Relaxed structures from a DFT study of one Sn atom on free-standing monolayer 1H-MoSe2 with one Se vacancy in the upper face

They can include metastable forms and reference structures, such as a clean host or a free molecule. Learned potentials proposed many of the starting structures, and made any amorphous part.

A slab (Mo27Se53Sn), relaxed in r2SCAN+rVV10:
81
Lattice="14.8664 8.5831 0 -14.8664 8.5831 0 0 0 17" pbc="T T F"
Se -14.848 8.572 6.517
Se -4.938 2.85 6.597
Se -1.639 2.857 6.556
Se 1.676 2.857 6.556
Se -9.889 5.709 6.597
Se -6.588 5.711 6.603
Se -3.288 5.712 6.599
Se 0.019 5.714 6.596
Se 3.325 5.712 6.6
Se 6.624 5.71 6.603
Se -11.535 8.572 6.557
Se -8.238 8.573 6.601
Se -4.937 8.572 6.609
Se -1.634 8.573 6.603
Se 1.672 8.573 6.603
Se 4.974 8.572 6.609
Se 8.275 8.573 6.6
Se 11.572 8.573 6.556
Se -9.891 11.433 6.599
Se -6.589 11.431 6.603
Se -3.285 11.43 6.6
Se 0.019 11.431 6.599
Se 3.322 11.43 6.601
Se 6.626 11.431 6.603
Se -4.94 14.292 6.596
Se -1.637 14.285 6.556
Se 1.675 14.285 6.557
Mo -1.606 0.927 8.176
Mo -3.277 3.794 8.245
Mo 0.018 3.783 8.231
Mo 3.313 3.794 8.246
Mo -11.561 6.674 8.232
Mo -13.224 9.511 8.175
Mo -9.905 9.522 8.247
Mo 9.942 9.522 8.245
Mo -1.63 12.398 8.246
Mo 1.667 12.399 8.247
Mo -3.268 15.257 8.231
Mo 0.018 15.279 8.176
Mo -6.589 3.803 8.26
Mo -8.243 6.666 8.258
Mo -4.936 6.661 8.263
Mo -1.634 6.662 8.256
Mo 1.671 6.661 8.257
Mo 4.973 6.661 8.264
Mo 8.28 6.666 8.257
Mo -6.592 9.526 8.264
Mo -3.283 9.527 8.264
Mo 0.019 9.525 8.26
Mo 3.321 9.527 8.264
Mo 6.629 9.526 8.263
Mo -8.241 12.386 8.26
Mo -4.934 12.387 8.257
Mo 4.972 12.387 8.258
Se -4.927 2.844 9.906
Se -1.604 2.801 9.887
Se 1.64 2.802 9.887
Se -9.91 5.721 9.903
Se -6.592 5.71 9.919
Se -3.278 5.696 9.913
Se 0.018 5.69 9.901
Se 3.316 5.697 9.914
Se 6.63 5.71 9.919
Se -11.602 8.57 9.889
Se -8.255 8.573 9.915
Se -4.936 8.571 9.921
Se -1.631 8.568 9.918
Se 1.669 8.568 9.919
Se 4.975 8.571 9.921
Se 8.293 8.573 9.914
Se 11.638 8.57 9.887
Se -9.902 11.427 9.907
Se -6.587 11.436 9.919
Se -3.276 11.445 9.914
Se 0.018 11.444 9.907
Se 3.314 11.445 9.915
Se 6.625 11.436 9.919
Se -4.919 14.304 9.901
Se -1.607 14.344 9.887
Se 1.643 14.344 9.889
Sn -14.847 8.57 10.483

A slab (Mo27Se53Sn), relaxed in r2SCAN+rVV10:
81
Lattice="14.8664 8.5831 0 -14.8664 8.5831 0 0 0 17" pbc="T T F"
Sn -0.001 15.252 5.88
Se -0.001 0.129 7.611
Se -1.793 14.232 7.618
Se 1.792 14.231 7.617
Se -1.682 2.904 7.703
Se 1.68 2.904 7.703
Se -11.48 8.607 7.652
Se 11.478 8.607 7.652
Se -0.001 11.396 7.724
Se -4.973 2.877 7.776
Se 4.971 2.877 7.776
Se -9.848 5.718 7.751
Se -6.585 5.723 7.796
Se -3.307 5.73 7.79
Se -0.001 5.73 7.773
Se 3.305 5.73 7.79
Se 6.583 5.723 7.796
Se 9.846 5.718 7.751
Se -8.223 8.587 7.78
Se -4.953 8.574 7.805
Se -1.659 8.568 7.79
Se 1.657 8.568 7.79
Se 4.95 8.574 7.805
Se 8.221 8.587 7.78
Se -6.612 11.44 7.792
Se -3.327 11.407 7.766
Se 3.325 11.407 7.766
Se 6.61 11.439 7.792
Mo 0 15.28 9.148
Mo -11.541 6.721 9.338
Mo 11.539 6.722 9.338
Mo -13.177 9.504 9.254
Mo 13.174 9.504 9.254
Mo -3.3 3.805 9.42
Mo -0.001 3.787 9.384
Mo 3.298 3.805 9.421
Mo -8.243 6.68 9.438
Mo -1.649 6.666 9.447
Mo 1.646 6.666 9.447
Mo 8.241 6.68 9.438
Mo -9.909 9.533 9.404
Mo -0.001 9.537 9.428
Mo 9.906 9.533 9.404
Mo -4.95 12.407 9.425
Mo -1.634 12.393 9.365
Mo 1.632 12.393 9.365
Mo 4.948 12.407 9.425
Mo -6.61 3.816 9.45
Mo 6.608 3.816 9.45
Mo -4.945 6.671 9.465
Mo 4.943 6.671 9.465
Mo -6.599 9.539 9.458
Mo -3.299 9.535 9.451
Mo 3.297 9.534 9.451
Mo 6.597 9.539 9.458
Se -1.575 14.429 10.92
Se 1.574 14.429 10.921
Se -1.608 2.739 11.013
Se 1.606 2.739 11.013
Se -11.649 8.581 11.017
Se 11.646 8.581 11.017
Se -6.609 5.721 11.114
Se -3.285 5.69 11.108
Se -0.001 5.669 11.081
Se 3.283 5.69 11.108
Se 6.607 5.721 11.115
Se -9.949 5.754 11.055
Se 9.947 5.754 11.055
Se -8.279 8.588 11.095
Se -4.946 8.587 11.12
Se -1.641 8.582 11.103
Se 1.638 8.582 11.103
Se 4.944 8.587 11.12
Se 8.277 8.588 11.095
Se -9.929 11.425 11.084
Se 9.927 11.425 11.084
Se -6.592 11.458 11.104
Se -3.267 11.483 11.071
Se -0.001 11.487 11.053
Se 3.265 11.483 11.071
Se 6.59 11.458 11.104

A slab (Mo27Se53Sn), relaxed in r2SCAN+rVV10:
81
Lattice="14.8664 8.5831 0 -14.8664 8.5831 0 0 0 17" pbc="T T F"
Sn -0.705 15.574 5.696
Se -0.042 0.041 7.804
Se -1.693 2.899 7.88
Se 1.66 2.854 7.914
Se -11.556 8.605 7.899
Se 11.499 8.611 7.88
Se -1.682 14.311 7.904
Se 1.673 14.279 7.871
Se -4.984 2.882 7.96
Se 4.949 2.873 7.97
Se -9.9 5.724 7.954
Se -6.615 5.734 7.978
Se -3.323 5.741 7.967
Se -0.009 5.732 7.957
Se 3.293 5.724 7.977
Se 6.584 5.729 7.984
Se 9.877 5.734 7.953
Se -8.264 8.596 7.972
Se -4.97 8.592 7.985
Se -1.664 8.587 7.975
Se 1.647 8.582 7.98
Se 4.939 8.584 7.993
Se 8.225 8.594 7.972
Se -3.321 11.437 7.961
Se 0.004 11.429 7.951
Se 3.298 11.439 7.973
Se 6.593 11.448 7.981
Se -6.62 11.453 7.982
Mo -1.66 0.969 9.465
Mo -13.281 9.469 9.498
Mo 0.088 15.322 9.467
Mo -6.621 3.827 9.633
Mo -3.308 3.816 9.602
Mo -0.016 3.781 9.568
Mo 3.28 3.798 9.615
Mo 6.592 3.822 9.639
Mo -11.591 6.694 9.566
Mo -8.271 6.689 9.628
Mo -4.964 6.683 9.64
Mo -1.663 6.673 9.625
Mo 1.637 6.67 9.631
Mo 4.935 6.674 9.648
Mo 8.246 6.686 9.629
Mo 11.548 6.735 9.566
Mo -9.94 9.542 9.61
Mo -6.622 9.548 9.641
Mo -3.313 9.549 9.634
Mo -0.007 9.543 9.628
Mo 3.286 9.543 9.644
Mo 6.592 9.545 9.644
Mo 9.903 9.551 9.603
Mo -4.954 12.417 9.621
Mo -1.641 12.399 9.585
Mo 1.637 12.427 9.604
Mo 4.94 12.41 9.628
Se 1.579 2.745 11.214
Se -1.621 2.78 11.218
Se -11.682 8.58 11.223
Se 11.646 8.616 11.214
Se -1.579 14.419 11.156
Se 1.607 14.409 11.236
Se -4.951 2.864 11.272
Se 4.924 2.854 11.282
Se -6.624 5.733 11.293
Se -3.304 5.706 11.283
Se -0.014 5.675 11.259
Se 3.272 5.695 11.292
Se 6.6 5.729 11.298
Se -9.954 5.754 11.26
Se 9.938 5.758 11.261
Se -8.297 8.595 11.287
Se -4.964 8.595 11.297
Se -1.659 8.584 11.286
Se 1.632 8.58 11.294
Se 4.938 8.588 11.304
Se 8.27 8.595 11.286
Se -6.606 11.463 11.29
Se -3.285 11.482 11.273
Se -0.012 11.477 11.268
Se 3.273 11.476 11.283
Se 6.59 11.46 11.294

A slab (Mo27Se53Sn), relaxed in r2SCAN+rVV10:
81
Lattice="14.8664 8.5831 0 -14.8664 8.5831 0 0 0 17" pbc="T T F"
Sn 0.631 15.592 5.701
Se 0.007 0.031 7.812
Se -1.67 2.905 7.872
Se 1.682 2.86 7.909
Se -9.87 5.733 7.945
Se -11.538 8.624 7.898
Se 11.538 8.597 7.888
Se -0.002 11.427 7.941
Se -1.674 14.29 7.883
Se 1.717 14.277 7.86
Se -4.956 2.878 7.954
Se 4.974 2.875 7.973
Se -6.587 5.737 7.973
Se -3.301 5.745 7.964
Se 0.012 5.738 7.95
Se 3.319 5.722 7.974
Se 6.613 5.725 7.985
Se 9.904 5.726 7.957
Se -8.24 8.601 7.973
Se -4.947 8.598 7.988
Se -1.649 8.59 7.972
Se 1.667 8.581 7.968
Se 4.97 8.576 7.982
Se 8.257 8.588 7.966
Se -3.301 11.447 7.968
Se 3.329 11.422 7.952
Se 6.621 11.447 7.97
Se -6.599 11.453 7.987
Mo 0.044 15.289 9.446
Mo -1.611 0.985 9.459
Mo -13.262 9.496 9.506
Mo -6.596 3.827 9.625
Mo -3.283 3.817 9.596
Mo 0.006 3.789 9.562
Mo 3.301 3.8 9.616
Mo 6.615 3.821 9.643
Mo -11.558 6.718 9.555
Mo -8.246 6.689 9.623
Mo -4.942 6.684 9.638
Mo -1.641 6.677 9.62
Mo 1.661 6.672 9.623
Mo 4.961 6.673 9.643
Mo 8.273 6.687 9.63
Mo 11.589 6.701 9.57
Mo -9.918 9.545 9.614
Mo -6.601 9.548 9.645
Mo 0.012 9.542 9.619
Mo 3.314 9.539 9.629
Mo 6.62 9.543 9.634
Mo 9.931 9.548 9.595
Mo -3.289 9.551 9.638
Mo -4.939 12.415 9.63
Mo -1.629 12.421 9.594
Mo 1.654 12.398 9.576
Mo 4.958 12.41 9.61
Se -1.596 2.784 11.216
Se 1.596 2.765 11.221
Se -9.935 5.752 11.248
Se -11.662 8.586 11.224
Se 11.685 8.615 11.195
Se -1.559 14.414 11.191
Se 1.624 14.391 11.186
Se -4.926 2.861 11.264
Se 4.944 2.855 11.286
Se -6.601 5.73 11.289
Se -3.28 5.706 11.279
Se 0.009 5.681 11.254
Se 3.296 5.7 11.288
Se 6.624 5.731 11.298
Se 9.96 5.758 11.266
Se -8.276 8.591 11.288
Se -4.94 8.594 11.299
Se -1.632 8.585 11.284
Se 1.658 8.583 11.283
Se 4.965 8.589 11.294
Se 8.298 8.599 11.281
Se -6.589 11.461 11.299
Se -3.267 11.482 11.28
Se 0.018 11.475 11.258
Se 3.293 11.472 11.264
Se 6.61 11.462 11.28

A slab (Mo27Se53Sn), relaxed in r2SCAN+rVV10:
81
Lattice="14.8664 8.5831 0 -14.8664 8.5831 0 0 0 17" pbc="T T F"
Se -0.093 0.549 5.919
Se -1.765 3.149 6.38
Se 11.407 8.628 6.43
Se -1.777 14.114 6.425
Se 1.676 2.998 6.478
Se -5.015 2.908 6.584
Se -6.591 5.74 6.645
Se 9.857 5.709 6.611
Se -3.35 5.849 6.61
Se -0.005 5.855 6.595
Se -11.624 8.579 6.556
Se 8.195 8.564 6.639
Se 5.079 14.197 6.555
Se 3.31 5.744 6.671
Se 6.583 5.698 6.685
Se -8.3 8.594 6.672
Se -5.001 8.627 6.684
Se 1.667 8.617 6.722
Se 4.95 8.564 6.707
Se -1.663 8.653 6.697
Se -9.932 11.407 6.665
Se -6.646 11.449 6.687
Se -3.349 11.418 6.67
Se 6.593 11.41 6.695
Se 3.276 11.44 6.835
Se 0.073 11.451 6.83
Se 1.636 14.207 7.041
Sn -0.52 15.996 7.689
Mo -1.743 1.219 7.889
Mo 1.427 1.086 8.033
Mo -0.044 3.873 8.141
Mo 11.566 6.733 8.145
Mo -3.337 3.901 8.207
Mo -11.335 6.646 8.199
Mo 9.893 9.56 8.214
Mo -6.601 3.826 8.299
Mo 3.255 3.793 8.278
Mo 6.567 3.797 8.344
Mo -8.241 6.664 8.299
Mo -4.976 6.712 8.321
Mo -1.681 6.713 8.296
Mo 1.643 6.68 8.325
Mo 8.261 6.67 8.313
Mo -10.017 9.48 8.288
Mo -6.658 9.55 8.346
Mo -1.697 12.345 8.338
Mo -4.971 12.418 8.322
Mo 4.957 6.651 8.356
Mo -0.009 9.516 8.401
Mo 3.346 9.482 8.405
Mo 6.616 9.509 8.353
Mo -3.353 9.555 8.358
Mo 5.004 12.396 8.382
Mo 1.692 12.318 8.636
Mo 1.358 15.189 9.346
Se 11.714 8.677 9.735
Se 1.488 2.805 9.833
Se -1.647 2.852 9.773
Se -1.415 14.377 9.796
Se -4.917 2.866 9.899
Se -3.317 5.725 9.946
Se -0.038 5.686 9.911
Se 10.012 5.795 9.917
Se -11.989 8.542 9.911
Se -9.883 5.738 9.994
Se -6.604 5.724 9.975
Se 3.271 5.663 9.976
Se 6.623 5.703 9.999
Se 1.655 8.53 10.04
Se 5.007 8.523 10.043
Se -8.348 8.569 9.967
Se -5.009 8.595 10.006
Se -1.705 8.558 10.013
Se 8.329 8.586 9.958
Se -10.002 11.38 9.958
Se 6.677 11.431 10.006
Se -6.634 11.465 9.995
Se -3.358 11.467 10.013
Se 3.461 11.327 10.098
Se -0.141 11.372 10.089
Se 1.664 13.598 11.081

A slab (Mo27Se53Sn), relaxed in r2SCAN+rVV10:
81
Lattice="14.8664 8.5831 0 -14.8664 8.5831 0 0 0 17" pbc="T T F"
Se 0.025 0.735 6.191
Se -2.074 13.902 6.557
Se 1.701 3.042 6.923
Se -1.775 3.093 6.906
Se 11.403 8.662 6.852
Se 9.741 5.661 7.043
Se -5.021 2.915 7.104
Se -3.357 5.809 7.142
Se -0.019 5.845 7.075
Se 8.184 8.558 7.121
Se -3.391 11.341 7.133
Se -6.609 5.732 7.232
Se 6.546 5.667 7.177
Se 3.312 5.75 7.151
Se -11.589 8.446 7.199
Se -5.02 8.581 7.229
Se -1.678 8.619 7.176
Se 1.668 8.605 7.178
Se 4.953 8.567 7.198
Se -9.931 11.363 7.183
Se -6.676 11.387 7.202
Se 0.073 11.422 7.168
Se 6.608 11.42 7.222
Se 5.058 14.231 7.226
Sn -0.706 15.803 7.231
Se -8.319 8.555 7.264
Se 3.341 11.436 7.256
Se 1.77 14.294 7.378
Mo -1.609 1.087 8.332
Mo 1.424 1.082 8.472
Mo 11.519 6.689 8.494
Mo -0.033 3.859 8.614
Mo -3.32 3.847 8.73
Mo 9.909 9.539 8.683
Mo -1.654 12.36 8.683
Mo 3.268 3.801 8.762
Mo -1.67 6.694 8.796
Mo 1.635 6.678 8.798
Mo 4.942 6.654 8.846
Mo 8.234 6.65 8.783
Mo -0.004 9.534 8.835
Mo -4.984 12.399 8.786
Mo -8.235 6.642 8.923
Mo -4.955 6.682 8.878
Mo -10.03 9.488 8.861
Mo -6.657 9.524 8.903
Mo -3.339 9.534 8.855
Mo 3.322 9.5 8.871
Mo 6.621 9.499 8.851
Mo 1.681 12.328 8.934
Mo -8.31 12.36 8.856
Mo 5.017 12.36 8.927
Mo 8.275 12.379 8.855
Mo 3.502 15.075 8.965
Mo 0.866 15.718 9.249
Se 11.775 8.597 10.115
Se -1.412 14.504 10.077
Se -1.591 2.742 10.226
Se 1.51 2.784 10.29
Se 10.028 5.79 10.339
Se -0.023 5.663 10.396
Se -12.032 8.526 10.383
Se 8.35 8.555 10.435
Se 9.981 11.381 10.42
Se -3.277 11.518 10.432
Se 4.846 2.825 10.491
Se -3.27 5.68 10.471
Se 3.257 5.673 10.462
Se 6.613 5.704 10.49
Se 1.631 8.548 10.495
Se 4.976 8.536 10.522
Se -4.969 8.592 10.546
Se -1.662 8.572 10.488
Se 6.678 11.374 10.545
Se -6.614 11.472 10.507
Se -0.085 11.451 10.475
Se -6.552 5.686 10.551
Se -8.357 8.584 10.552
Se 3.344 11.354 10.563
Se -9.766 5.639 10.655
Se 1.889 14.084 10.809
